Relaxed point defects in RhRu3Te8 (R-3)

Each is one defect in a periodic cell, named by the atoms that it adds and removes. Nearby atoms may have rearranged, and its site needn't be the most stable one. Unless it was free, the lattice is the bulk crystal's, which may come from another functional.

One interstitial H atom (HRh3Ru9Te24), relaxed in r2SCAN with the lattice free:
37
Lattice="4.577 7.8941 -0.0121 4.5761 -7.8936 0.0114 -0.0001 -15.7711 -11.1668" pbc="T T T"
Ru 4.598 -15.736 -11.163
Te 4.602 -18.377 -10.756
Te 6.866 -15.782 -9.797
Te 1.143 -13.724 -9.801
Te 5.801 -9.823 -9.805
Te 6.919 -13.057 -8.867
Te 3.407 -11.131 -8.876
Te 3.474 -15.128 -8.848
Te 4.609 -18.379 -7.88
Rh 4.581 -13.096 -7.485
Ru 2.321 -9.166 -7.496
Ru 6.894 -9.172 -7.464
Ru 4.607 -5.226 -7.483
Te 4.606 -7.855 -7.051
Te 1.217 -7.149 -6.167
Te 5.72 -11.107 -6.073
Te 6.871 -5.253 -6.084
Te 3.505 -4.623 -5.157
Te 2.344 -10.37 -5.117
Te 8.009 -8.513 -5.141
H 2.299 -8.152 -4.316
Te 4.689 -7.866 -4.159
Ru 2.326 -6.621 -3.77
Ru 4.628 -10.498 -3.734
Ru 6.914 -6.537 -3.75
Rh 4.593 -2.614 -3.748
Te 4.606 2.66 -3.339
Te 5.802 -4.572 -2.363
Te 2.296 -2.646 -2.349
Te 5.656 -0.595 -2.303
Te 3.409 -5.911 -1.403
Te 8.062 -1.981 -1.423
Te 2.34 0.086 -1.407
Te 4.607 2.661 -0.45
Rh 4.606 -7.866 -0.01
Ru 2.317 -3.921 -0.022
Ru 6.891 -3.915 -0.028
